Relaxed point defects in AlSc2Cu3O6 (P6322)

Each is one defect in a periodic cell, named by the atoms that it adds and removes. Nearby atoms may have rearranged, and its site needn't be the most stable one. Unless it was free, the lattice is the bulk crystal's, which may come from another functional.

Cu in place of one Al atom (Al7Cu25O48Sc16, charge -1, atomic moments summing to 1 μB), loosely relaxed in r2SCAN:
96
Lattice="10.7284 0 0 5.3642 9.291 0 0 0 11.2928" pbc="T T T"
Cu 0.941 1.613 0.02
Cu 6.29 1.63 0.006
Cu 6.311 7.663 0.012
Cu 8.851 9.286 0.007
Cu 14.208 9.264 0.014
O 11.7 4.745 1.717
O 11.584 1.6 1.834
O 6.163 1.666 1.83
O 3.734 3.088 1.82
O 8.921 3.074 1.776
O 6.174 4.52 1.812
O 8.861 6.324 1.8
O 14.264 6.344 1.818
O 6.412 7.736 1.835
O 11.778 7.778 1.808
O 8.866 9.163 1.83
O 14.234 9.156 1.836
Sc 8.042 1.537 2.845
Sc 2.684 1.56 2.85
Al 5.367 3.096 2.821
Cu 10.731 3.095 2.822
Sc 8.052 4.634 2.794
Sc 2.696 4.652 2.803
Sc 5.375 6.192 2.822
Sc 10.742 6.198 2.775
Al 8.05 7.741 2.821
Al 13.414 7.742 2.821
Sc 10.722 9.29 2.821
Sc 16.083 9.284 2.861
O 4.563 1.67 3.83
O 7.002 3.105 3.821
O 4.572 4.524 3.815
O 9.879 4.591 3.806
O 7.234 6.32 3.814
O 12.593 6.325 3.804
O 9.688 7.747 3.807
O 15.049 7.707 3.833
O 12.561 9.136 3.826
O 7.234 9.158 3.838
O 9.772 1.442 3.925
O 1.814 3.12 3.872
Cu 7.088 3.022 5.644
Cu 4.566 4.631 5.64
Cu 9.917 4.657 5.619
Cu 7.119 6.271 5.638
Cu 12.488 6.289 5.626
Cu 9.786 7.668 5.63
Cu 9.731 1.482 5.712
Cu 4.433 1.633 5.655
Cu 1.825 3.032 5.672
Cu 15.144 7.674 5.661
Cu 7.24 9.282 5.665
Cu 12.604 9.27 5.651
O 9.903 4.764 7.449
O 1.85 0.127 7.494
O 7.223 0.123 7.482
O 4.32 1.543 7.483
O 9.689 1.528 7.526
O 1.86 2.958 7.495
O 7.221 2.957 7.471
O 4.548 4.766 7.47
O 7.006 6.197 7.47
O 12.376 6.2 7.452
O 4.551 7.622 7.492
O 9.903 7.621 7.462
Sc 2.683 4.646 8.447
Sc 8.046 4.637 8.439
Al 10.726 6.194 8.434
Sc 5.363 0.001 8.468
Al 2.681 1.545 8.485
Al 8.041 1.541 8.482
Sc 5.368 3.089 8.47
Sc 10.725 3.094 8.467
Al 5.366 6.189 8.467
Sc 8.043 7.745 8.466
Sc 13.409 7.736 8.465
Sc 5.368 9.284 8.514
O 8.859 2.976 9.446
O 6.193 4.767 9.449
O 11.546 4.779 9.409
O 9.085 6.185 9.435
O 11.542 7.611 9.444
O 3.505 0.123 9.469
O 8.856 0.113 9.48
O 6.402 1.542 9.469
O 1.039 1.554 9.483
O 3.506 2.977 9.461
O 3.721 6.184 9.454
O 6.192 7.601 9.474
Cu 11.626 4.762 11.223
Cu 3.641 3.025 11.289
Cu 8.903 3.019 11.268
Cu 6.175 4.628 11.279
Cu 8.976 6.275 11.266
Cu 14.34 6.275 11.283
Cu 11.678 7.671 11.274

Sc in place of one O atom (Al8Cu24O47Sc17, charge +1), loosely relaxed in r2SCAN:
96
Lattice="10.7284 0 0 5.3642 9.291 0 0 0 11.2928" pbc="T T T"
Cu 3.365 0.008 0.015
Cu 6.469 1.571 0.037
Cu 9.059 2.924 0.021
Cu 6.172 4.626 0.033
Cu 10.914 5.228 0.003
Cu 3.657 6.332 0.009
Cu 8.842 6.391 0.011
Cu 11.647 7.672 0.015
Cu 9.342 0.024 0.062
Cu 6.087 8.042 0.053
Cu 0.715 1.146 0.421
O 3.361 3.105 1.53
O 11.548 4.459 1.665
O 8.822 6.288 1.84
O 14.215 6.295 1.842
O 11.716 7.717 1.838
O 8.844 9.104 1.838
O 6.194 1.664 1.856
O 9.062 3.053 1.852
O 6.145 4.455 1.86
O 6.405 7.544 1.896
O 14.065 9.139 1.895
Sc 5.301 9.167 2.614
Sc 2.629 1.49 2.765
Al 10.668 3.111 2.832
Sc 8.024 4.617 2.816
Sc 13.384 4.624 2.811
Sc 10.684 6.19 2.82
Sc 10.693 9.262 2.821
Sc 8.067 1.473 2.935
Al 5.452 3.056 2.911
Sc 5.335 6.158 2.922
Al 7.993 7.702 2.875
Al 13.363 7.708 2.856
O 12.316 3.042 3.724
O 9.999 1.601 3.751
O 4.473 1.696 3.75
O 4.477 4.398 3.788
O 9.908 4.512 3.817
O 12.538 6.261 3.81
O 9.659 7.714 3.829
O 7.15 9.172 3.802
O 7.029 3.073 3.88
O 7.234 6.238 3.877
O 15.012 7.705 3.851
O 12.496 9.113 3.873
Cu 9.939 1.496 5.636
Cu 4.368 1.684 5.625
Cu 1.724 2.963 5.59
Cu 4.556 4.553 5.633
Cu 12.396 6.249 5.642
Cu 1.711 0.092 5.668
Cu 7.113 3.045 5.705
Cu 9.957 4.694 5.666
Cu 7.132 6.178 5.685
Cu 9.815 7.656 5.655
Cu 15.208 7.771 5.692
Cu 12.536 9.283 5.679
O 1.909 3.011 7.439
O 1.779 0.214 7.541
O 7.186 0.172 7.485
O 9.741 1.512 7.497
O 4.322 1.594 7.487
O 7.261 3.003 7.524
O 4.581 4.791 7.459
O 9.939 4.817 7.515
O 7.043 6.154 7.496
O 12.356 6.218 7.48
O 4.602 7.683 7.536
O 9.927 7.663 7.482
Sc 10.744 3.089 8.362
Sc 13.448 4.718 8.372
Sc 8.015 7.794 8.375
Sc 13.459 7.806 8.436
Sc 5.363 0.025 8.522
Al 2.682 1.592 8.477
Al 8.077 1.553 8.474
Sc 5.393 3.123 8.461
Al 5.399 6.231 8.489
Al 10.738 6.248 8.474
Sc 8.076 4.667 8.569
Sc 10.749 0.041 8.88
O 8.766 0.133 9.491
O 3.479 0.172 9.48
O 6.417 1.577 9.501
O 8.933 2.969 9.484
O 6.196 4.772 9.503
O 3.735 6.216 9.468
O 9.106 6.256 9.492
O 6.296 7.554 9.485
O 11.568 7.626 9.483
O 3.471 3.068 9.573
O 11.65 4.69 9.579
O 1.13 1.805 9.651
Sc 1.898 3.279 11.175
Cu 4.447 2.78 11.254

Sc in place of one O atom (Al8Cu24O47Sc17, charge +3), loosely relaxed in r2SCAN:
96
Lattice="10.7284 0 0 5.3642 9.291 0 0 0 11.2928" pbc="T T T"
Cu 6.439 1.603 0.035
Cu 9.05 2.981 0.034
Cu 6.217 4.647 0.036
Cu 8.942 6.34 0.04
Cu 6.253 7.725 0.047
Cu 11.636 7.672 0.033
Cu 8.942 0.01 0.062
Cu 11.121 5.147 0.053
Cu 0.58 0.989 0.515
O 3.154 3.097 1.396
O 11.421 4.543 1.815
O 14.179 6.299 1.817
O 8.864 9.122 1.813
O 6.175 1.693 1.853
O 9.045 3.119 1.869
O 6.157 4.463 1.862
O 8.806 6.319 1.864
O 6.339 7.692 1.876
O 11.721 7.753 1.858
O 14.206 9.124 1.883
Sc 2.642 1.515 2.69
Sc 8.053 1.517 2.833
Sc 13.323 4.63 2.763
Sc 5.3 6.149 2.833
Al 7.995 7.741 2.845
Al 10.602 3.211 2.912
Sc 8.011 4.674 2.88
Sc 10.672 6.235 2.887
Al 13.357 7.71 2.851
Sc 10.694 9.284 2.864
Al 5.492 3.079 2.964
Sc 16.031 9.19 2.977
O 4.45 1.736 3.725
O 12.282 3.015 3.689
O 4.449 4.414 3.743
O 9.943 1.677 3.774
O 12.544 6.277 3.831
O 9.632 7.769 3.849
O 7.199 9.207 3.798
O 7.054 3.071 3.897
O 9.844 4.57 3.901
O 7.157 6.317 3.856
O 14.991 7.661 3.87
O 12.556 9.159 3.851
Cu 1.839 0.062 5.64
Cu 9.863 1.58 5.632
Cu 4.371 1.694 5.603
Cu 1.724 2.939 5.553
Cu 4.532 4.578 5.602
Cu 7.246 0.003 5.682
Cu 7.158 3.033 5.72
Cu 9.921 4.717 5.725
Cu 7.103 6.259 5.688
Cu 12.43 6.255 5.669
Cu 9.766 7.708 5.668
Cu 15.149 7.67 5.699
O 1.908 2.969 7.405
O 4.605 4.775 7.441
O 7.26 0.141 7.514
O 1.855 0.153 7.486
O 9.728 1.518 7.474
O 4.358 1.587 7.462
O 7.283 3.002 7.539
O 7.049 6.195 7.523
O 12.355 6.211 7.515
O 4.583 7.655 7.526
O 9.917 7.674 7.49
O 9.964 4.829 7.56
Sc 10.746 3.091 8.344
Sc 2.736 4.683 8.312
Al 2.716 1.55 8.41
Sc 5.395 0.033 8.483
Al 8.094 1.558 8.504
Sc 5.416 3.117 8.452
Al 5.398 6.214 8.492
Al 10.723 6.29 8.451
Sc 8.059 7.771 8.467
Sc 13.45 7.767 8.512
Sc 0.038 0.026 8.557
Sc 8.085 4.664 8.571
O 8.904 0.14 9.525
O 3.519 0.17 9.462
O 6.445 1.563 9.502
O 3.471 3.013 9.538
O 8.955 2.97 9.493
O 6.207 4.784 9.507
O 3.739 6.168 9.456
O 9.141 6.236 9.516
O 6.221 7.638 9.512
O 11.566 7.618 9.498
O 1.104 1.663 9.56
O 11.742 4.538 9.639
Sc 1.883 3.04 10.955
Cu 4.472 2.923 11.287
Cu 14.348 6.28 11.282
Cu 8.8 9.286 11.284

Sc in place of one O atom (Al8Cu24O47Sc17, charge +5), loosely relaxed in r2SCAN:
96
Lattice="10.7284 0 0 5.3642 9.291 0 0 0 11.2928" pbc="T T T"
Cu 3.467 0.049 0.033
Cu 9.03 0.006 0.04
Cu 6.439 1.606 0.032
Cu 9.02 3.071 0.033
Cu 6.193 4.626 0.033
Cu 8.908 6.348 0.04
Cu 11.611 7.687 0.028
Cu 4.429 2.843 0.094
Cu 11.057 5.154 0.065
Cu 6.195 7.473 0.067
O 2.988 2.979 1.406
O 6.195 1.713 1.85
O 11.406 4.545 1.829
O 14.182 6.289 1.799
O 11.741 7.774 1.843
O 9.112 3.141 1.865
O 6.177 4.46 1.858
O 8.801 6.373 1.858
O 6.316 7.76 1.879
O 14.298 9.134 1.865
O 8.83 9.217 1.854
Sc 8.094 1.532 2.786
Sc 13.31 4.644 2.756
Sc 5.305 6.122 2.809
Al 13.365 7.71 2.826
Al 7.999 7.777 2.849
Sc 5.384 0.002 2.858
Sc 2.76 1.556 2.946
Sc 8.021 4.713 2.871
Sc 10.673 6.274 2.885
Al 5.564 3.089 2.996
Al 10.585 3.309 3.015
Sc 5.266 9.121 3.109
O 9.994 1.696 3.739
O 12.268 3.048 3.738
O 4.448 4.39 3.717
O 4.563 1.737 3.797
O 7.142 6.345 3.843
O 12.541 6.285 3.816
O 9.643 7.814 3.843
O 7.191 9.224 3.831
O 12.612 9.177 3.829
O 7.128 3.087 3.893
O 9.819 4.648 3.932
O 14.97 7.604 3.872
Cu 9.857 1.626 5.606
Cu 1.701 2.937 5.604
Cu 4.543 4.566 5.587
Cu 7.275 0.001 5.675
Cu 1.855 0.072 5.677
Cu 4.431 1.706 5.659
Cu 7.186 3.034 5.722
Cu 7.093 6.271 5.684
Cu 12.416 6.286 5.66
Cu 15.079 7.577 5.691
Cu 9.76 7.719 5.671
Cu 9.883 4.779 5.753
O 9.709 1.558 7.447
O 4.609 4.75 7.43
O 7.268 0.124 7.515
O 1.86 0.166 7.522
O 4.349 1.603 7.499
O 1.876 2.945 7.455
O 7.258 2.993 7.543
O 7.027 6.224 7.524
O 12.337 6.229 7.507
O 4.521 7.592 7.503
O 9.882 7.668 7.497
O 9.955 4.827 7.578
Sc 2.728 4.694 8.246
Sc 16.059 9.255 8.322
Sc 5.389 0.029 8.443
Al 2.729 1.556 8.437
Sc 10.71 3.109 8.377
Al 8.081 1.558 8.509
Sc 5.416 3.114 8.499
Sc 8.059 4.669 8.528
Al 5.377 6.189 8.485
Al 10.709 6.287 8.465
Sc 8.05 7.769 8.519
Sc 13.41 7.753 8.58
O 8.946 0.141 9.503
O 3.515 0.184 9.501
O 6.445 1.539 9.509
O 8.93 2.982 9.5
O 6.199 4.792 9.511
O 3.721 6.138 9.453
O 9.113 6.228 9.526
O 6.165 7.649 9.521
O 11.531 7.626 9.503
O 1.108 1.705 9.649
O 3.469 3.046 9.572
O 11.724 4.593 9.634
Sc 1.907 3.158 10.899
Cu 0.881 0.44 11.032
Cu 3.629 6.247 11.273

Sc in place of one O atom (Al8Cu24O47Sc17, charge -1), loosely relaxed in r2SCAN:
96
Lattice="10.7284 0 0 5.3642 9.291 0 0 0 11.2928" pbc="T T T"
Cu 6.331 1.631 0.048
Cu 4.085 2.842 0.007
Cu 8.876 6.321 0.036
Cu 14.371 6.318 0.026
Cu 11.747 7.728 0.038
Cu 9.348 0.087 0.071
Cu 2.883 0.517 0.07
Cu 6.127 4.591 0.057
Cu 6.12 8.167 0.073
Cu 11.37 1.191 0.629
O 11.642 4.47 1.603
O 3.804 3.113 1.828
O 6.203 1.62 1.871
O 9.007 3.066 1.865
O 6.197 4.461 1.884
O 8.854 6.229 1.855
O 14.261 6.278 1.863
O 6.45 7.513 1.893
O 11.776 7.704 1.86
O 8.977 8.994 1.862
O 14.087 9.098 1.91
Sc 2.716 1.44 2.617
Sc 5.328 9.147 2.643
Al 10.702 3.028 2.719
Sc 2.717 4.584 2.821
Sc 10.73 6.147 2.785
Sc 8.062 1.466 2.893
Al 5.384 3.039 2.88
Sc 8.043 4.577 2.862
Sc 5.387 6.137 2.922
Al 8.056 7.68 2.863
Al 13.4 7.687 2.883
Sc 10.709 9.233 2.876
O 12.355 2.989 3.64
O 9.995 1.575 3.743
O 4.516 1.626 3.822
O 9.985 4.463 3.775
O 12.581 6.228 3.818
O 7.196 9.162 3.763
O 7.003 3.037 3.886
O 4.532 4.446 3.872
O 7.271 6.241 3.907
O 9.714 7.623 3.868
O 15.057 7.694 3.872
O 12.552 9.083 3.908
Cu 1.758 2.963 5.494
Cu 1.729 0.063 5.615
Cu 9.893 1.454 5.602
Cu 9.961 4.708 5.612
Cu 12.402 6.252 5.641
Cu 4.412 1.626 5.658
Cu 7.074 3.038 5.709
Cu 4.6 4.619 5.683
Cu 7.145 6.183 5.713
Cu 9.836 7.62 5.688
Cu 4.494 7.773 5.712
Cu 12.532 9.282 5.707
O 1.93 3.053 7.333
O 9.676 1.472 7.448
O 1.768 0.191 7.48
O 7.133 0.187 7.512
O 4.321 1.596 7.501
O 7.231 3.024 7.535
O 4.571 4.823 7.498
O 9.873 4.867 7.46
O 7.028 6.156 7.527
O 12.333 6.241 7.478
O 9.92 7.676 7.518
O 4.586 7.695 7.557
Sc 10.692 3.091 8.145
Al 2.655 1.586 8.405
Sc 13.422 4.731 8.362
Sc 8.001 7.813 8.409
Sc 13.435 7.826 8.438
Al 8.042 1.567 8.481
Sc 5.364 3.136 8.467
Al 5.386 6.247 8.52
Al 10.716 6.246 8.477
Sc 5.316 0.035 8.608
Sc 8.061 4.667 8.635
Sc 10.731 0.063 8.897
O 11.778 1.849 9.408
O 8.962 2.968 9.432
O 8.737 0.145 9.489
O 3.438 0.18 9.46
O 6.381 1.617 9.518
O 3.422 3.074 9.515
O 11.58 4.705 9.505
O 6.166 4.774 9.528
O 3.702 6.228 9.478
O 9.1 6.261 9.512
O 6.275 7.568 9.506
O 11.567 7.629 9.51
Sc 12.308 3.173 10.981
Cu 9.29 2.736 11.291
Cu 11.084 5.395 11.292

Sc in place of one O atom (Al8Cu24O47Sc17, charge -3), loosely relaxed in r2SCAN:
96
Lattice="10.7284 0 0 5.3642 9.291 0 0 0 11.2928" pbc="T T T"
Cu 3.908 2.862 0.045
Cu 9.426 2.912 0.018
Cu 3.593 6.211 0.035
Cu 8.497 6.458 0.024
Cu 9.458 0.176 0.067
Cu 2.994 0.358 0.074
Cu 6.265 1.617 0.054
Cu 6.156 4.6 0.078
Cu 6.198 8.183 0.067
Cu 0.776 1.266 0.53
O 11.813 4.272 1.831
O 11.809 7.743 1.829
O 6.193 1.579 1.877
O 3.824 3.089 1.885
O 9.028 3.064 1.92
O 6.232 4.424 1.904
O 8.705 6.215 1.879
O 14.25 6.209 1.877
O 6.435 7.518 1.902
O 8.992 8.972 1.879
O 14.13 9.07 1.88
Sc 10.745 6.045 2.348
Sc 2.744 1.415 2.614
Sc 5.359 9.164 2.592
Sc 8.072 1.448 2.822
Al 10.746 3.004 2.806
Al 5.409 3.001 2.889
Sc 8.075 4.57 2.948
Sc 5.381 6.112 2.873
Al 8.054 7.645 2.899
Al 13.41 7.663 2.861
Sc 10.727 9.153 2.939
Sc 2.716 4.543 3.015
O 9.992 1.546 3.758
O 4.547 1.584 3.848
O 1.673 2.856 3.761
O 10.035 4.488 3.754
O 12.546 6.239 3.772
O 9.729 7.545 3.815
O 15.067 7.672 3.85
O 7.216 9.133 3.779
O 7.024 2.981 3.899
O 4.608 4.416 3.911
O 7.214 6.235 3.938
O 12.603 9.08 3.903
Cu 1.744 0.067 5.63
Cu 9.89 1.429 5.615
Cu 1.792 2.861 5.575
Cu 9.992 4.759 5.576
Cu 12.387 6.285 5.588
Cu 9.856 7.591 5.625
Cu 7.217 0.003 5.702
Cu 4.424 1.616 5.679
Cu 7.062 3.002 5.72
Cu 4.674 4.607 5.71
Cu 7.087 6.195 5.727
Cu 4.494 7.77 5.691
O 1.947 3.045 7.38
O 9.856 4.884 7.421
O 12.368 6.279 7.421
O 1.773 0.23 7.496
O 7.153 0.21 7.51
O 9.686 1.491 7.461
O 4.328 1.612 7.52
O 7.218 3.031 7.54
O 4.589 4.832 7.514
O 7.006 6.171 7.529
O 4.579 7.703 7.541
O 9.92 7.701 7.457
Sc 10.714 3.117 8.204
Sc 13.42 4.737 8.367
Al 10.729 6.268 8.386
Sc 7.999 7.832 8.382
Sc 13.447 7.842 8.447
Al 2.658 1.621 8.477
Al 8.05 1.59 8.494
Sc 5.361 3.151 8.519
Al 5.378 6.265 8.523
Sc 5.328 0.047 8.591
Sc 8.06 4.69 8.618
Sc 10.743 0.108 8.915
O 11.583 4.732 9.34
O 8.939 3.001 9.425
O 11.559 7.632 9.442
O 3.451 0.182 9.457
O 8.744 0.166 9.501
O 6.383 1.618 9.525
O 11.789 1.872 9.468
O 3.466 3.094 9.514
O 6.173 4.802 9.545
O 3.701 6.244 9.481
O 9.046 6.311 9.462
O 6.267 7.596 9.48
Cu 10.546 5.456 11.01
Sc 12.117 3.569 11.201
Cu 11.706 7.606 11.286

Sc in place of one O atom (Al8Cu24O47Sc17, charge +2, atomic moments summing to 0.8 μB), loosely relaxed in r2SCAN:
96
Lattice="10.7284 0 0 5.3642 9.291 0 0 0 11.2928" pbc="T T T"
Cu 6.409 1.663 0.047
Cu 9.034 2.985 0.03
Cu 6.225 4.589 0.044
Cu 11.091 5.166 0.039
Cu 8.912 6.333 0.04
Cu 6.266 7.72 0.04
Cu 11.627 7.691 0.029
Cu 8.932 0.02 0.052
Cu 4.44 2.978 0.062
Cu 11.289 0.986 0.5
O 3.049 3.107 1.378
O 11.409 4.562 1.803
O 14.183 6.297 1.811
O 8.879 9.132 1.815
O 6.201 1.685 1.907
O 9.042 3.134 1.868
O 6.193 4.477 1.907
O 8.804 6.326 1.869
O 6.347 7.701 1.871
O 11.724 7.768 1.855
O 14.212 9.121 1.876
Sc 2.642 1.526 2.673
Sc 8.059 1.518 2.82
Sc 13.32 4.633 2.762
Sc 5.311 6.147 2.813
Al 13.364 7.712 2.843
Al 8.002 7.751 2.843
Sc 5.341 0.012 2.881
Al 10.605 3.216 2.894
Sc 8.014 4.681 2.911
Sc 10.677 6.248 2.863
Al 5.519 3.084 2.989
Sc 16.033 9.193 2.968
O 4.439 1.752 3.735
O 12.278 3.021 3.681
O 4.448 4.417 3.749
O 9.953 1.682 3.764
O 12.544 6.284 3.823
O 7.202 9.218 3.789
O 12.574 9.151 3.849
O 7.072 3.07 3.935
O 9.863 4.578 3.89
O 7.16 6.341 3.858
O 14.999 7.658 3.861
O 9.637 7.773 3.852
Cu 1.699 2.936 5.541
Cu 1.844 0.062 5.632
Cu 9.868 1.582 5.619
Cu 4.379 1.739 5.624
Cu 4.561 4.541 5.622
Cu 9.941 4.725 5.708
Cu 7.11 6.285 5.682
Cu 12.433 6.266 5.662
Cu 9.771 7.68 5.671
Cu 15.147 7.657 5.69
Cu 12.638 9.259 5.674
Cu 7.112 3.02 5.764
O 1.874 2.956 7.381
O 1.871 0.147 7.478
O 7.288 0.099 7.495
O 9.718 1.516 7.458
O 4.37 1.627 7.487
O 4.64 4.73 7.47
O 9.964 4.825 7.536
O 7.059 6.227 7.505
O 12.362 6.209 7.506
O 4.577 7.634 7.516
O 9.92 7.647 7.492
O 7.232 2.975 7.583
Sc 10.725 3.089 8.334
Sc 2.753 4.662 8.26
Sc 5.402 0.04 8.423
Al 2.713 1.555 8.4
Sc 0.042 0.014 8.525
Al 8.09 1.538 8.495
Sc 8.072 4.652 8.504
Al 5.41 6.205 8.477
Al 10.737 6.258 8.474
Sc 13.454 7.747 8.544
Sc 8.075 7.768 8.502
Sc 5.404 3.1 8.74
O 3.746 6.14 9.448
O 8.93 0.125 9.512
O 3.532 0.178 9.455
O 6.496 1.452 9.501
O 1.068 1.656 9.544
O 3.352 3.026 9.515
O 8.95 2.967 9.485
O 6.276 4.859 9.503
O 9.137 6.214 9.517
O 11.562 7.613 9.494
O 6.217 7.651 9.503
O 11.694 4.582 9.603
Sc 1.839 3.061 10.932
Cu 3.479 0.014 11.281
Cu 3.639 6.238 11.275

Sc in place of one O atom (Al8Cu24O47Sc17, charge +4, atomic moments summing to 0.6 μB), loosely relaxed in r2SCAN:
96
Lattice="10.7284 0 0 5.3642 9.291 0 0 0 11.2928" pbc="T T T"
Cu 3.398 0.026 0.007
Cu 6.45 1.607 0.035
Cu 4.469 2.892 0.042
Cu 9.078 2.977 0.041
Cu 6.193 4.65 0.035
Cu 8.934 6.359 0.041
Cu 6.247 7.67 0.036
Cu 11.629 7.662 0.032
Cu 8.948 0.015 0.051
Cu 0.629 0.845 0.137
Cu 11.077 5.12 0.068
O 3.089 3.06 1.401
O 11.406 4.548 1.84
O 14.185 6.308 1.811
O 8.84 9.174 1.826
O 6.193 1.715 1.854
O 9.089 3.122 1.875
O 6.16 4.475 1.86
O 8.817 6.352 1.862
O 6.338 7.709 1.863
O 11.725 7.758 1.853
O 14.211 9.144 1.87
Sc 5.352 0.005 2.835
Sc 2.699 1.543 2.815
Sc 13.316 4.649 2.753
Sc 5.302 6.149 2.841
Al 13.358 7.72 2.841
Al 7.996 7.762 2.846
Sc 8.066 1.534 2.854
Sc 8.017 4.699 2.853
Sc 10.674 6.259 2.911
Al 5.522 3.096 2.976
Al 10.587 3.273 2.991
Sc 16.016 9.171 2.958
O 4.496 1.743 3.748
O 12.275 3.039 3.72
O 4.444 4.412 3.733
O 9.98 1.681 3.756
O 7.158 6.333 3.848
O 12.553 6.29 3.83
O 9.635 7.808 3.844
O 7.179 9.22 3.798
O 12.566 9.17 3.843
O 7.081 3.099 3.899
O 9.817 4.615 3.932
O 14.995 7.675 3.858
Cu 1.827 0.068 5.644
Cu 9.882 1.569 5.62
Cu 4.389 1.694 5.62
Cu 1.723 2.922 5.588
Cu 4.53 4.568 5.596
Cu 7.176 3.04 5.725
Cu 7.109 6.261 5.685
Cu 12.431 6.268 5.669
Cu 9.763 7.717 5.667
Cu 15.136 7.666 5.687
Cu 12.617 9.29 5.679
Cu 9.896 4.752 5.754
O 1.894 2.94 7.441
O 4.606 4.755 7.435
O 1.857 0.148 7.491
O 7.261 0.127 7.514
O 9.726 1.52 7.463
O 4.358 1.582 7.473
O 7.281 2.99 7.545
O 7.045 6.188 7.521
O 12.348 6.204 7.514
O 4.564 7.628 7.511
O 9.909 7.665 7.49
O 9.964 4.816 7.585
Sc 2.736 4.676 8.286
Al 2.726 1.531 8.419
Sc 10.731 3.082 8.364
Sc 5.395 0.022 8.474
Al 8.091 1.546 8.502
Sc 5.42 3.107 8.467
Al 5.391 6.195 8.485
Al 10.718 6.284 8.459
Sc 8.057 7.759 8.474
Sc 13.435 7.751 8.529
Sc 5.382 9.279 8.472
Sc 8.073 4.655 8.568
O 8.917 0.129 9.516
O 3.514 0.163 9.476
O 6.447 1.546 9.506
O 8.95 2.958 9.502
O 6.2 4.777 9.509
O 3.731 6.149 9.452
O 9.131 6.23 9.522
O 6.203 7.626 9.502
O 11.557 7.61 9.5
O 1.098 1.642 9.614
O 3.474 3.011 9.554
O 11.739 4.545 9.648
Sc 1.917 3.094 10.927
Cu 3.624 6.269 11.276

Sc in place of one O atom (Al8Cu24O47Sc17, charge -2, atomic moments summing to 0.7 μB), loosely relaxed in r2SCAN:
96
Lattice="10.7284 0 0 5.3642 9.291 0 0 0 11.2928" pbc="T T T"
Cu 3.258 0.068 0.048
Cu 6.263 1.627 0.047
Cu 3.903 2.938 0.045
Cu 9.217 3.068 0.015
Cu 3.597 6.204 0.03
Cu 8.443 6.533 0.014
Cu 9.504 0.096 0.063
Cu 6.181 4.607 0.064
Cu 6.211 8.049 0.058
Cu 0.869 1.18 0.446
O 11.801 7.759 1.819
O 6.197 1.59 1.874
O 3.812 3.07 1.88
O 9.096 3.058 1.89
O 11.782 4.256 1.851
O 6.23 4.434 1.892
O 8.702 6.246 1.877
O 14.248 6.219 1.872
O 6.434 7.547 1.914
O 8.943 9.025 1.865
O 14.138 9.091 1.873
Sc 10.737 6.061 2.337
Sc 5.358 9.173 2.601
Sc 2.732 1.44 2.68
Sc 8.077 1.459 2.815
Al 5.411 3.009 2.88
Al 10.746 3.046 2.877
Sc 8.072 4.59 2.923
Sc 5.376 6.118 2.877
Al 8.042 7.657 2.916
Al 13.409 7.674 2.85
Sc 10.741 9.168 2.935
Sc 2.713 4.565 2.999
O 10 1.564 3.758
O 1.671 2.881 3.794
O 10.01 4.515 3.767
O 12.535 6.251 3.761
O 9.72 7.587 3.799
O 15.062 7.678 3.845
O 7.216 9.143 3.808
O 4.549 1.591 3.852
O 7.036 2.997 3.881
O 4.6 4.418 3.896
O 7.215 6.235 3.93
O 12.603 9.099 3.889
Cu 9.904 1.437 5.623
Cu 1.789 2.854 5.611
Cu 9.975 4.76 5.591
Cu 12.387 6.285 5.581
Cu 9.856 7.614 5.614
Cu 7.211 0.004 5.694
Cu 1.737 0.078 5.662
Cu 4.421 1.603 5.686
Cu 7.087 3.008 5.706
Cu 4.663 4.6 5.7
Cu 7.088 6.181 5.719
Cu 4.493 7.768 5.688
O 1.939 3.024 7.419
O 9.863 4.866 7.431
O 12.372 6.266 7.415
O 9.92 7.699 7.448
O 1.768 0.237 7.529
O 7.16 0.201 7.505
O 9.696 1.49 7.472
O 4.32 1.59 7.529
O 7.232 3.02 7.531
O 4.585 4.82 7.505
O 7.005 6.162 7.518
O 4.585 7.698 7.536
Sc 10.722 3.11 8.233
Sc 13.423 4.732 8.381
Al 10.733 6.264 8.38
Sc 7.997 7.815 8.353
Sc 13.45 7.834 8.444
Al 2.658 1.622 8.51
Al 8.053 1.578 8.495
Sc 5.367 3.139 8.504
Al 5.376 6.253 8.513
Sc 5.34 0.04 8.58
Sc 8.059 4.686 8.603
Sc 10.738 0.093 8.909
O 11.579 4.729 9.349
O 8.938 2.993 9.445
O 9.046 6.31 9.447
O 11.562 7.627 9.429
O 3.439 0.175 9.481
O 8.751 0.158 9.511
O 6.385 1.61 9.517
O 3.478 3.076 9.523
O 6.175 4.791 9.53
O 3.707 6.24 9.476
O 6.273 7.584 9.47
O 11.793 1.857 9.553
Cu 10.464 5.477 10.998
Sc 12.063 3.612 11.207
Cu 11.687 7.607 11.274
